Relaxed point defects in SrGeO3 (Pm-3m)

Each is one defect in a periodic cell, named by the atoms that it adds and removes. Nearby atoms may have rearranged, and its site needn't be the most stable one. Unless it was free, the lattice is the bulk crystal's, which may come from another functional.

One O vacancy (Ge16O47Sr16, charge +2), loosely relaxed in r2SCAN:
79
Lattice="7.6058 7.6058 0 7.6058 0 -7.6058 0 7.6058 -7.6058" pbc="T T T"
O 7.716 7.602 -13.366
Sr 9.508 9.56 -13.259
O 11.418 11.414 -13.313
Sr 13.28 13.289 -13.286
O 7.598 5.71 -11.413
O 5.702 7.608 -11.401
Ge 7.618 7.607 -11.393
O 9.507 7.608 -11.388
Ge 11.395 7.608 -11.393
O 7.597 9.504 -11.418
O 11.419 9.503 -11.43
O 9.507 11.41 -11.41
Ge 11.413 11.41 -11.409
O 13.311 11.41 -11.406
Ge 15.208 11.41 -11.409
O 11.42 13.317 -11.388
Sr 9.508 13.261 -9.559
O 7.599 3.792 -9.501
Sr 5.737 5.68 -9.53
Sr 9.509 5.708 -9.506
O 7.608 7.609 -9.505
O 11.41 7.616 -9.505
Sr 5.736 9.533 -9.531
Sr 9.507 9.507 -9.505
Sr 13.28 9.531 -9.533
O 7.598 11.418 -9.504
O 11.416 11.407 -9.502
O 3.676 7.621 -9.441
O 7.743 1.832 -7.604
O 5.707 3.798 -7.608
Ge 7.621 3.82 -7.606
O 9.509 3.826 -7.607
Ge 11.398 3.82 -7.606
O 7.611 5.708 -7.607
O 11.413 5.71 -7.615
O 3.684 5.766 -7.618
Ge 4.013 7.608 -7.607
O 5.78 7.592 -7.605
Ge 7.652 7.607 -7.606
O 9.509 7.608 -7.605
Ge 11.366 7.608 -7.606
O 13.238 7.622 -7.609
Ge 15.005 7.607 -7.606
O 3.703 9.457 -7.595
O 7.598 9.507 -7.605
O 11.404 9.506 -7.596
O 5.707 11.419 -7.607
Ge 7.617 11.396 -7.606
O 9.506 11.388 -7.604
Ge 11.395 11.394 -7.606
O 7.727 13.374 -7.609
O 3.675 7.597 -5.774
Sr 5.674 1.926 -5.68
O 3.814 3.822 -5.71
O 7.597 3.795 -5.711
Sr 1.902 5.653 -5.653
Sr 5.736 5.681 -5.681
Sr 9.509 5.707 -5.707
O 7.607 7.607 -5.708
O 11.412 7.597 -5.707
Sr 5.735 9.535 -5.683
Sr 9.507 9.507 -5.707
O 7.596 11.42 -5.709
O 3.81 1.898 -3.802
O 1.902 3.805 -3.804
Ge 3.807 3.804 -3.803
O 5.705 3.804 -3.804
Ge 7.602 3.804 -3.803
O 3.812 5.712 -3.806
O 7.597 5.71 -3.796
O 5.702 7.607 -3.811
Ge 7.618 7.607 -3.819
O 9.507 7.606 -3.826
Ge 11.395 7.607 -3.819
O 7.597 9.504 -3.796
Sr 1.902 1.955 -1.954
O 3.813 3.791 -1.899
Sr 5.674 5.683 -1.926
O 7.719 7.608 -1.844

One Sr vacancy (Ge16O48Sr15, charge -2), loosely relaxed in r2SCAN:
79
Lattice="7.6058 7.6058 0 7.6058 0 -7.6058 0 7.6058 -7.6058" pbc="T T T"
Ge 7.641 7.635 -15.181
Ge 11.377 11.37 -15.18
O 7.56 7.551 -13.314
O 11.45 11.458 -13.312
Sr 13.311 13.306 -13.312
Ge 7.601 3.806 -11.405
O 7.607 5.702 -11.408
Ge 3.811 7.595 -11.406
O 5.708 7.598 -11.413
Ge 7.641 7.636 -11.446
O 9.51 7.555 -11.36
Ge 11.377 7.635 -11.446
O 7.555 9.505 -11.363
O 11.462 9.502 -11.366
Ge 7.64 11.372 -11.445
Ge 11.376 11.371 -11.444
O 13.31 11.409 -11.42
O 9.507 11.454 -11.352
O 11.412 13.305 -11.406
O 7.595 3.797 -9.51
Sr 5.706 5.7 -9.511
Sr 9.508 5.7 -9.511
O 3.81 7.606 -9.509
O 7.602 7.602 -9.512
O 11.416 7.604 -9.512
Sr 5.706 9.502 -9.51
Sr 9.509 9.503 -9.549
Sr 13.311 9.502 -9.511
O 7.594 11.404 -9.511
O 11.421 11.402 -9.512
Sr 9.508 13.307 -9.509
O 7.548 1.898 -7.657
O 9.508 3.837 -7.668
O 1.903 7.56 -7.663
O 3.867 9.501 -7.653
Ge 3.811 3.805 -7.615
O 5.707 3.808 -7.604
Ge 7.64 3.765 -7.576
O 3.798 5.702 -7.621
O 7.614 5.697 -7.616
O 11.404 5.699 -7.614
Ge 3.771 7.635 -7.576
O 5.704 7.589 -7.609
Ge 7.6 7.594 -7.616
O 9.508 7.613 -7.611
Ge 11.416 7.596 -7.615
O 13.313 7.59 -7.607
O 7.599 9.502 -7.602
O 11.416 9.504 -7.601
O 5.704 11.417 -7.599
Ge 7.601 11.41 -7.615
O 9.509 11.392 -7.616
O 7.614 13.308 -7.612
Sr 5.744 1.896 -5.708
O 3.792 3.805 -5.708
O 7.565 3.854 -5.708
Sr 1.902 5.739 -5.708
Sr 5.706 5.699 -5.707
Sr 9.51 5.662 -5.707
O 3.852 7.541 -5.708
O 7.614 7.599 -5.708
O 11.404 7.6 -5.708
Sr 5.667 9.504 -5.707
Sr 9.509 9.503 -5.709
O 7.621 11.405 -5.707
O 3.803 1.897 -3.816
O 1.903 3.794 -3.798
Ge 3.81 3.805 -3.799
O 5.707 3.801 -3.813
O 3.805 5.702 -3.795
O 7.605 5.699 -3.799
O 5.705 7.599 -3.808
Ge 7.601 7.596 -3.8
O 9.509 7.605 -3.805
O 7.61 9.503 -3.813
Sr 1.903 1.897 -1.866
O 3.818 3.794 -1.902
Sr 5.706 5.7 -1.905
O 7.602 7.603 -1.903

One Ge vacancy (Ge15O48Sr16, charge -4), loosely relaxed in r2SCAN:
79
Lattice="7.6058 7.6058 0 7.6058 0 -7.6058 0 7.6058 -7.6058" pbc="T T T"
Sr 9.389 9.389 -13.43
Sr 13.432 13.428 -13.431
O 11.409 11.407 -13.305
O 7.608 7.605 -13.153
O 7.604 5.683 -11.368
O 5.683 7.605 -11.371
Ge 7.607 7.605 -11.387
O 9.53 7.605 -11.368
O 7.607 9.528 -11.371
O 11.41 9.512 -11.41
O 9.514 11.407 -11.411
Ge 11.41 11.407 -11.409
O 13.305 11.408 -11.411
O 11.409 13.303 -11.412
O 7.605 3.84 -9.53
Sr 5.677 5.675 -9.535
Sr 9.536 5.676 -9.537
O 3.844 7.603 -9.53
O 7.605 7.607 -9.496
O 11.373 7.606 -9.529
Sr 5.677 9.534 -9.537
Sr 9.538 9.535 -9.536
O 7.609 11.367 -9.53
O 11.41 11.408 -9.514
Sr 13.434 9.382 -9.385
Sr 9.384 13.433 -9.386
O 7.612 2.059 -7.606
Ge 3.804 3.802 -7.606
O 5.683 3.84 -7.607
Ge 7.607 3.825 -7.607
O 9.53 3.844 -7.607
O 3.84 5.682 -7.608
O 7.606 5.715 -7.608
O 11.37 5.682 -7.605
O 2.059 7.61 -7.608
Ge 3.826 7.605 -7.606
O 5.716 7.605 -7.604
Ge 7.607 7.605 -7.606
O 9.497 7.605 -7.608
Ge 11.387 7.605 -7.606
O 13.154 7.6 -7.605
O 3.845 9.529 -7.608
O 7.606 9.495 -7.605
O 11.373 9.528 -7.605
O 5.682 11.367 -7.607
Ge 7.606 11.385 -7.607
O 9.53 11.37 -7.607
O 7.602 13.152 -7.609
Sr 5.83 1.778 -5.827
Sr 1.778 5.826 -5.828
O 3.803 3.803 -5.698
O 7.605 3.842 -5.683
Sr 5.676 5.674 -5.677
Sr 9.535 5.675 -5.676
O 3.84 7.604 -5.683
O 7.608 7.604 -5.717
O 11.37 7.607 -5.683
Sr 5.677 9.535 -5.676
Sr 9.536 9.536 -5.678
O 7.608 11.371 -5.684
Ge 3.804 -0.001 -3.804
O 3.801 1.907 -3.801
Ge 0.001 3.803 -3.804
O 1.908 3.805 -3.803
Ge 3.803 3.803 -3.804
O 5.699 3.801 -3.801
Ge 7.606 3.802 -3.804
O 3.805 5.698 -3.8
O 7.606 5.681 -3.842
Ge 3.804 7.605 -3.803
O 5.684 7.606 -3.845
Ge 7.607 7.605 -3.827
O 9.53 7.605 -3.842
O 7.609 9.529 -3.844
O 7.606 7.605 -2.06
O 3.803 3.802 -1.907
Sr 1.783 1.781 -1.782
Sr 5.824 5.823 -1.784
Ge 3.803 3.802 0

One Ge vacancy (Ge15O48Sr16, charge -3, atomic moments summing to 0.9 μB), loosely relaxed in r2SCAN:
79
Lattice="7.6058 7.6058 0 7.6058 0 -7.6058 0 7.6058 -7.6058" pbc="T T T"
Sr 9.427 9.417 -13.424
Sr 13.392 13.401 -13.426
O 11.409 11.407 -13.304
O 7.606 7.607 -13.16
O 7.602 5.686 -11.379
O 5.686 7.604 -11.381
Ge 7.607 7.605 -11.377
O 9.525 7.606 -11.377
O 7.609 9.525 -11.382
O 11.41 9.511 -11.409
O 9.511 11.409 -11.41
Ge 11.41 11.408 -11.406
O 13.308 11.408 -11.41
O 11.41 13.305 -11.411
O 7.607 3.833 -9.529
Sr 5.675 5.675 -9.533
Sr 9.539 5.675 -9.533
O 3.843 7.604 -9.53
O 7.604 7.608 -9.496
O 11.375 7.604 -9.529
Sr 5.674 9.536 -9.533
Sr 9.54 9.535 -9.534
O 7.607 11.373 -9.529
O 11.41 11.408 -9.514
Sr 13.416 9.394 -9.392
Sr 9.406 13.419 -9.397
O 7.615 2.057 -7.603
Ge 3.804 3.802 -7.607
O 5.687 3.837 -7.607
Ge 7.607 3.833 -7.607
O 9.529 3.842 -7.606
O 3.84 5.684 -7.608
O 7.606 5.716 -7.608
O 11.368 5.681 -7.606
O 2.06 7.613 -7.61
Ge 3.833 7.606 -7.606
O 5.718 7.604 -7.604
Ge 7.607 7.605 -7.606
O 9.496 7.606 -7.609
Ge 11.38 7.604 -7.607
O 13.153 7.598 -7.605
O 3.846 9.529 -7.608
O 7.607 9.495 -7.604
O 11.373 9.526 -7.606
O 5.684 11.369 -7.607
Ge 7.606 11.377 -7.606
O 9.526 11.373 -7.606
O 7.599 13.153 -7.61
Sr 5.807 1.79 -5.817
Sr 1.798 5.817 -5.821
O 3.804 3.803 -5.699
O 7.607 3.837 -5.684
Sr 5.673 5.676 -5.68
Sr 9.54 5.676 -5.68
O 3.838 7.606 -5.683
O 7.609 7.603 -5.717
O 11.371 7.606 -5.683
Sr 5.674 9.534 -5.68
Sr 9.538 9.535 -5.679
O 7.606 11.377 -5.685
Ge 3.803 0 -3.804
O 3.802 1.906 -3.802
Ge 0.001 3.802 -3.803
O 1.905 3.806 -3.805
Ge 3.803 3.803 -3.806
O 5.702 3.8 -3.803
Ge 7.607 3.802 -3.803
O 3.806 5.7 -3.802
O 7.604 5.685 -3.831
Ge 3.803 7.605 -3.804
O 5.688 7.605 -3.835
Ge 7.606 7.606 -3.836
O 9.526 7.606 -3.832
O 7.611 9.525 -3.834
O 7.607 7.603 -2.053
O 3.803 3.802 -1.909
Sr 1.821 1.811 -1.788
Sr 5.787 5.792 -1.788
Ge 3.804 3.802 -0.001

One interstitial O atom (Ge16O49Sr16, charge -2), loosely relaxed in r2SCAN:
81
Lattice="7.6058 7.6058 0 7.6058 0 -7.6058 0 7.6058 -7.6058" pbc="T T T"
O 7.704 7.725 -13.323
O 11.505 11.514 -13.286
Sr 13.38 13.287 -13.348
Sr 9.638 9.509 -13.15
O 7.675 5.706 -11.468
O 5.737 7.568 -11.479
O 11.484 9.512 -11.51
O 9.527 11.404 -11.475
Ge 7.637 7.617 -11.418
Ge 7.625 11.397 -11.419
Ge 11.432 11.443 -11.409
Ge 11.435 15.174 -11.411
O 9.533 7.644 -11.335
O 7.605 9.509 -11.321
O 13.346 11.468 -11.342
O 11.41 13.309 -11.28
Sr 13.23 9.528 -9.708
O 7.71 3.788 -9.494
Sr 5.777 5.731 -9.465
O 7.571 7.589 -9.531
O 3.907 7.711 -9.531
O 11.493 7.712 -9.528
Sr 5.723 9.513 -9.481
Sr 9.531 9.504 -9.476
O 11.349 11.299 -9.531
O 7.69 11.435 -9.529
Sr 9.491 13.284 -9.466
Sr 9.485 5.704 -9.438
O 5.711 4.073 -7.679
O 3.843 5.703 -7.719
O 11.432 5.701 -7.725
O 1.951 7.313 -7.666
O 9.573 7.661 -7.665
O 7.635 9.511 -7.671
O 5.689 11.349 -7.666
Ge 7.63 0.37 -7.616
O 6.539 1.89 -7.636
O 8.731 1.894 -7.637
Ge 7.638 3.408 -7.616
Ge 3.88 3.804 -7.612
Ge 11.376 3.809 -7.607
O 7.632 5.825 -7.554
Ge 3.779 7.601 -7.611
Ge 7.634 7.616 -7.605
Ge 11.488 7.597 -7.607
Ge 7.625 11.409 -7.605
O 9.543 4.087 -7.521
O 13.316 7.317 -7.528
O 5.69 7.667 -7.549
O 3.814 9.507 -7.49
O 11.444 9.506 -7.492
O 9.569 11.366 -7.542
O 7.62 13.205 -7.548
Sr 1.89 5.7 -5.767
Sr 5.775 5.701 -5.776
O 7.556 3.685 -5.722
O 3.894 3.912 -5.682
Sr 9.488 5.73 -5.742
O 3.77 7.492 -5.68
O 11.364 7.504 -5.68
O 7.685 7.71 -5.685
Sr 5.726 9.507 -5.734
Sr 9.538 9.504 -5.741
O 7.566 11.308 -5.685
Sr 5.635 1.894 -5.544
O 3.811 1.894 -3.895
O 1.925 3.783 -3.885
O 7.629 5.697 -3.868
O 5.732 7.575 -3.871
Ge 0.031 3.797 -3.799
Ge 3.828 3.839 -3.802
Ge 3.828 7.567 -3.801
Ge 7.624 7.61 -3.8
O 7.608 9.506 -3.772
O 5.725 3.808 -3.73
O 3.794 5.704 -3.667
O 9.521 7.582 -3.75
Sr 2.031 1.88 -2.108
O 3.764 3.697 -1.92
O 7.567 7.611 -1.89
Sr 5.77 5.706 -1.84

One interstitial O atom (Ge16O49Sr16, charge -1, atomic moments summing to 0.9 μB), loosely relaxed in r2SCAN:
81
Lattice="7.6058 7.6058 0 7.6058 0 -7.6058 0 7.6058 -7.6058" pbc="T T T"
O 7.695 7.703 -13.314
O 11.494 11.492 -13.296
Sr 13.354 13.291 -13.332
Sr 9.604 9.514 -13.166
O 7.654 5.705 -11.469
O 5.737 7.587 -11.462
O 11.461 9.51 -11.495
O 9.525 11.419 -11.465
Ge 3.828 7.582 -11.411
Ge 7.637 7.607 -11.411
Ge 7.625 11.406 -11.411
Ge 11.431 11.428 -11.412
O 13.345 11.439 -11.362
O 9.534 7.617 -11.34
O 7.627 9.506 -11.315
O 11.429 13.308 -11.315
Sr 13.252 9.514 -9.687
O 7.695 3.807 -9.5
Sr 5.746 5.731 -9.495
Sr 9.513 5.701 -9.467
O 7.579 7.555 -9.513
O 3.9 7.695 -9.529
O 11.491 7.69 -9.52
Sr 5.73 9.507 -9.486
Sr 9.533 9.505 -9.485
O 11.365 11.316 -9.529
O 7.684 11.457 -9.513
Sr 9.514 13.284 -9.492
O 5.689 4.1 -7.666
O 3.825 5.704 -7.708
O 11.437 5.705 -7.699
O 1.965 7.322 -7.665
O 9.559 7.648 -7.66
O 7.634 9.507 -7.669
O 5.703 11.362 -7.66
Ge 7.645 0.142 -7.609
O 8.572 1.81 -7.633
O 6.666 2 -7.629
Ge 7.607 3.66 -7.609
Ge 3.865 3.817 -7.612
Ge 11.393 3.806 -7.606
Ge 3.794 7.591 -7.611
O 5.709 7.638 -7.553
Ge 7.635 7.589 -7.606
Ge 11.477 7.601 -7.607
Ge 7.628 11.421 -7.606
O 9.555 11.374 -7.551
O 9.539 4.007 -7.533
O 7.649 5.734 -7.549
O 13.333 7.397 -7.532
O 3.769 9.499 -7.516
O 11.491 9.511 -7.517
O 7.615 13.276 -7.548
O 7.566 3.706 -5.708
O 3.882 3.894 -5.686
Sr 1.912 5.695 -5.74
Sr 5.745 5.713 -5.739
Sr 9.514 5.719 -5.725
O 3.777 7.51 -5.686
O 11.376 7.522 -5.689
O 7.686 7.675 -5.703
Sr 5.727 9.507 -5.733
Sr 9.537 9.505 -5.733
O 7.577 11.336 -5.703
Sr 5.658 1.89 -5.552
O 3.805 1.897 -3.882
O 1.923 3.802 -3.868
O 7.616 5.702 -3.862
O 5.733 7.599 -3.869
Ge 0.029 3.801 -3.806
Ge 3.827 3.825 -3.804
Ge 3.827 7.581 -3.804
Ge 7.627 7.605 -3.806
O 9.524 7.576 -3.754
O 7.629 9.505 -3.785
O 5.728 3.795 -3.732
O 3.822 5.703 -3.695
Sr 2.013 1.891 -2.074
O 3.771 3.718 -1.913
Sr 5.749 5.702 -1.863
O 7.564 7.598 -1.894

One interstitial Sr atom (Ge16O48Sr17, charge +2), loosely relaxed in r2SCAN:
81
Lattice="7.6058 7.6058 0 7.6058 0 -7.6058 0 7.6058 -7.6058" pbc="T T T"
Sr 9.51 9.504 -14.521
O 7.831 7.827 -13.335
O 11.19 11.185 -13.335
Sr 13.312 13.308 -13.338
Sr 9.508 9.506 -12.149
O 7.592 5.709 -11.556
O 5.71 7.591 -11.559
O 13.306 11.422 -11.552
O 11.428 13.304 -11.558
Ge 7.55 7.549 -11.379
Ge 11.466 11.464 -11.378
O 9.51 7.498 -11.157
O 7.501 9.506 -11.158
O 11.514 9.506 -11.155
O 9.509 11.516 -11.161
O 7.492 3.921 -9.576
O 3.927 7.483 -9.573
Sr 5.707 5.702 -9.533
Sr 9.508 5.703 -9.531
O 7.487 7.487 -9.489
O 11.53 7.484 -9.489
Sr 5.706 9.507 -9.533
Sr 13.312 9.506 -9.532
O 7.494 11.526 -9.491
O 11.524 11.529 -9.489
Sr 9.508 13.309 -9.531
Sr 9.508 9.507 -9.258
O 7.5 1.903 -7.904
O 9.506 3.908 -7.902
O 1.903 7.499 -7.908
O 3.913 9.505 -7.904
Ge 7.55 3.859 -7.686
Ge 3.863 7.546 -7.686
O 9.508 7.588 -7.678
O 7.587 9.507 -7.676
O 11.431 9.507 -7.68
O 9.508 11.424 -7.672
Ge 3.814 3.811 -7.605
Ge 7.598 7.595 -7.604
Ge 11.419 7.596 -7.605
Ge 7.598 11.417 -7.605
O 5.711 3.818 -7.513
O 3.816 5.707 -7.506
O 7.593 5.698 -7.508
O 11.421 5.698 -7.506
O 5.702 7.587 -7.506
O 13.317 7.589 -7.506
O 5.701 11.422 -7.512
O 7.594 13.314 -7.508
Sr 5.731 1.902 -5.729
O 7.828 3.579 -5.725
O 3.74 3.73 -5.729
Sr 1.904 5.729 -5.729
Sr 5.707 5.702 -5.73
Sr 9.507 5.678 -5.728
O 7.679 7.674 -5.728
O 11.339 7.676 -5.73
O 3.58 7.828 -5.729
Sr 5.68 9.506 -5.729
Sr 9.509 9.507 -5.729
O 7.671 11.338 -5.728
O 3.822 5.708 -3.951
O 5.701 7.592 -3.951
Ge 3.814 3.811 -3.853
O 5.71 3.818 -3.944
O 7.591 5.699 -3.948
Ge 7.598 7.596 -3.853
Ge 11.42 7.595 -3.853
Ge 7.598 11.417 -3.854
O 3.822 1.9 -3.78
O 1.904 3.821 -3.787
Ge 7.55 3.859 -3.774
Ge 3.862 7.548 -3.773
O 9.509 7.584 -3.778
O 7.59 9.505 -3.781
Sr 1.903 1.902 -2.197
O 3.918 3.921 -1.969
O 7.486 7.488 -1.969
Sr 5.707 5.702 -1.923
Ge 3.86 3.859 -0.08
Ge 7.55 7.548 -0.081

One interstitial Ge atom (Ge17O48Sr16, charge +4), loosely relaxed in r2SCAN:
81
Lattice="7.6058 7.6058 0 7.6058 0 -7.6058 0 7.6058 -7.6058" pbc="T T T"
O 7.21 7.143 -13.429
Ge 8.43 8.34 -13.341
Sr 10.027 10.075 -13.308
O 11.539 11.553 -13.313
Sr 13.186 13.197 -13.298
O 9.364 7.601 -11.884
O 7.651 9.289 -11.9
O 11.425 9.561 -11.367
O 13.342 11.42 -11.375
O 9.549 11.451 -11.358
O 11.427 13.344 -11.369
Ge 11.483 11.484 -11.306
O 7.603 5.655 -11.162
Ge 7.444 7.452 -11.172
O 5.648 7.621 -11.181
O 11.155 7.571 -9.636
O 7.568 11.15 -9.634
Sr 9.528 5.674 -9.491
O 7.793 7.8 -9.475
Sr 5.664 9.528 -9.486
Sr 13.28 9.543 -9.546
Sr 9.554 9.559 -9.508
O 11.48 11.478 -9.453
Sr 9.544 13.291 -9.539
O 7.577 3.584 -9.409
Sr 5.653 5.665 -9.411
O 3.587 7.583 -9.408
O 13.223 7.624 -7.912
O 7.614 13.234 -7.938
O 9.55 3.843 -7.662
O 7.605 5.742 -7.731
O 11.418 5.735 -7.66
O 5.732 7.619 -7.734
Ge 11.363 7.618 -7.651
O 11.403 9.501 -7.689
O 3.826 9.564 -7.652
O 5.733 11.423 -7.657
Ge 7.614 11.373 -7.651
O 9.499 11.409 -7.688
Ge 3.8 3.794 -7.589
Ge 7.623 3.888 -7.575
Ge 3.871 7.624 -7.566
Ge 7.619 7.631 -7.58
O 5.736 3.767 -7.486
O 3.794 5.719 -7.486
O 9.509 7.613 -7.509
O 7.612 9.516 -7.503
O 7.667 1.724 -7.165
O 1.802 7.624 -7.178
Sr 5.529 1.907 -5.719
O 3.71 3.695 -5.715
O 7.789 3.954 -5.705
Sr 1.929 5.496 -5.722
Sr 5.716 5.718 -5.713
Sr 9.554 5.813 -5.711
O 7.523 7.525 -5.705
O 11.518 7.608 -5.716
O 3.983 7.786 -5.705
Sr 9.496 9.493 -5.71
Sr 5.802 9.559 -5.71
O 7.606 11.531 -5.717
O 5.734 3.761 -3.944
O 3.795 5.718 -3.945
Ge 3.884 7.621 -3.852
O 9.511 7.609 -3.905
O 7.619 9.518 -3.913
Ge 3.8 3.794 -3.839
Ge 7.62 3.904 -3.842
Ge 7.621 7.632 -3.826
Ge 11.37 7.619 -3.782
Ge 7.616 11.376 -3.785
O 3.794 1.894 -3.743
O 1.892 3.811 -3.744
O 7.6 5.746 -3.678
O 5.736 7.622 -3.675
O 3.863 3.864 -1.972
Sr 5.639 5.654 -2.019
Sr 1.942 1.946 -1.908
O 7.791 7.803 -1.928
Ge 7.408 7.42 -0.231
Ge 3.876 3.879 -0.115

One interstitial Ge atom (Ge17O48Sr16, charge +2), loosely relaxed in r2SCAN:
81
Lattice="7.6058 7.6058 0 7.6058 0 -7.6058 0 7.6058 -7.6058" pbc="T T T"
Ge 9.51 9.503 -14.77
O 7.746 7.743 -13.331
O 11.274 11.267 -13.33
Sr 13.311 13.308 -13.32
Sr 9.508 9.507 -12.335
O 7.589 5.706 -11.514
O 5.707 7.586 -11.515
O 13.31 11.427 -11.51
O 11.431 13.308 -11.517
Ge 7.561 7.559 -11.377
Ge 11.456 11.454 -11.376
O 9.511 7.496 -11.199
O 7.497 9.506 -11.199
O 11.519 9.505 -11.196
O 9.509 11.519 -11.2
O 7.518 3.895 -9.552
Sr 5.708 5.702 -9.536
Sr 9.508 5.689 -9.516
O 3.902 7.507 -9.548
O 7.508 7.506 -9.486
O 11.51 7.502 -9.486
Sr 5.691 9.506 -9.517
Sr 13.326 9.507 -9.516
O 7.511 11.506 -9.488
O 11.506 11.51 -9.485
Sr 9.509 13.325 -9.516
Sr 9.507 9.507 -9.339
O 7.669 1.903 -7.883
O 9.506 3.742 -7.879
O 1.904 7.665 -7.884
O 3.744 9.505 -7.884
O 9.508 7.602 -7.669
O 7.603 9.506 -7.667
O 11.413 9.507 -7.671
O 9.509 11.411 -7.664
Ge 7.548 3.861 -7.639
Ge 3.866 7.543 -7.64
Ge 7.61 7.607 -7.605
Ge 11.406 7.608 -7.605
Ge 7.61 11.404 -7.605
Ge 11.408 11.405 -7.604
O 5.71 3.78 -7.536
O 3.784 5.706 -7.528
O 7.628 5.699 -7.532
O 11.387 5.7 -7.528
O 5.704 7.624 -7.53
O 13.314 7.626 -7.531
O 5.703 11.385 -7.535
O 7.628 13.311 -7.532
Sr 9.508 9.507 -5.753
Sr 5.717 1.902 -5.691
O 7.742 3.666 -5.72
O 3.764 3.753 -5.726
Sr 1.904 5.715 -5.693
Sr 5.707 5.701 -5.711
Sr 9.508 5.693 -5.692
O 7.655 7.649 -5.726
O 3.667 7.745 -5.724
O 11.363 7.654 -5.727
Sr 5.695 9.506 -5.692
O 7.649 11.362 -5.726
O 5.705 3.823 -3.901
O 3.825 5.704 -3.909
O 7.587 5.704 -3.904
O 5.705 7.586 -3.906
O 3.831 1.9 -3.807
O 1.903 3.828 -3.815
Ge 3.821 3.819 -3.841
Ge 7.56 3.849 -3.772
Ge 3.851 7.558 -3.772
Ge 7.591 7.589 -3.84
O 9.51 7.578 -3.807
Ge 11.428 7.587 -3.841
O 7.582 9.506 -3.81
Ge 7.589 11.426 -3.842
Sr 1.902 1.903 -2.275
O 3.891 3.896 -1.943
Sr 5.706 5.702 -1.927
O 7.514 7.514 -1.943
Ge 3.864 3.862 -0.034
Ge 7.546 7.544 -0.034

One interstitial Ge atom (Ge17O48Sr16, charge +3, atomic moments summing to 0.8 μB), loosely relaxed in r2SCAN:
81
Lattice="7.6058 7.6058 0 7.6058 0 -7.6058 0 7.6058 -7.6058" pbc="T T T"
Ge 9.51 9.504 -14.921
O 7.751 7.748 -13.34
O 11.27 11.262 -13.338
Sr 13.311 13.308 -13.305
Sr 9.509 9.508 -12.453
O 7.592 5.709 -11.501
O 5.71 7.589 -11.501
O 13.307 11.423 -11.496
O 11.428 13.305 -11.503
Ge 11.431 15.19 -11.45
Ge 7.568 7.566 -11.37
Ge 11.449 11.447 -11.368
O 9.51 7.528 -11.223
O 7.529 9.506 -11.223
O 11.486 9.505 -11.218
O 9.509 11.487 -11.223
O 7.543 3.871 -9.537
Sr 5.708 5.703 -9.548
Sr 9.508 5.695 -9.52
O 3.877 7.531 -9.534
O 7.516 7.514 -9.485
O 11.502 7.509 -9.485
Sr 5.697 9.506 -9.52
Sr 13.32 9.506 -9.519
O 7.519 11.498 -9.487
O 11.498 11.502 -9.484
Sr 9.509 13.318 -9.519
Sr 9.507 9.507 -9.369
O 7.709 1.903 -7.809
O 9.506 3.702 -7.804
O 1.903 7.704 -7.811
O 3.704 9.506 -7.813
O 9.508 7.605 -7.663
O 7.608 9.506 -7.662
O 11.41 9.506 -7.666
O 9.508 11.408 -7.658
Ge 7.519 3.89 -7.63
Ge 3.895 7.514 -7.63
Ge 7.618 7.615 -7.604
Ge 11.4 7.614 -7.605
Ge 7.617 11.398 -7.605
Ge 11.4 11.397 -7.604
O 5.704 3.771 -7.54
O 3.776 5.699 -7.53
O 7.636 5.705 -7.536
O 11.378 5.706 -7.532
O 5.71 7.632 -7.533
O 13.308 7.635 -7.535
O 5.709 11.375 -7.539
O 7.636 13.305 -7.536
Sr 9.509 9.507 -5.765
Sr 5.7 1.901 -5.684
O 7.745 3.662 -5.727
O 3.773 3.761 -5.725
Sr 1.904 5.698 -5.685
Sr 5.707 5.702 -5.697
Sr 9.508 5.709 -5.684
O 7.647 7.641 -5.724
O 11.372 7.645 -5.726
O 3.661 7.75 -5.733
Sr 5.712 9.505 -5.684
O 7.639 11.371 -5.725
O 5.708 3.819 -3.887
O 3.821 5.707 -3.896
O 7.591 5.702 -3.89
O 5.702 7.59 -3.893
O 3.836 1.9 -3.817
O 1.903 3.832 -3.826
Ge 3.824 3.822 -3.844
Ge 7.566 3.843 -3.765
Ge 3.845 7.564 -3.765
Ge 7.588 7.585 -3.843
O 9.51 7.574 -3.817
O 7.577 9.506 -3.82
Ge 7.586 11.429 -3.845
Sr 1.902 1.904 -2.351
O 3.866 3.873 -1.928
Sr 5.706 5.702 -1.939
O 7.538 7.539 -1.927
Ge 3.892 3.891 -0.023
Ge 7.518 7.516 -0.024
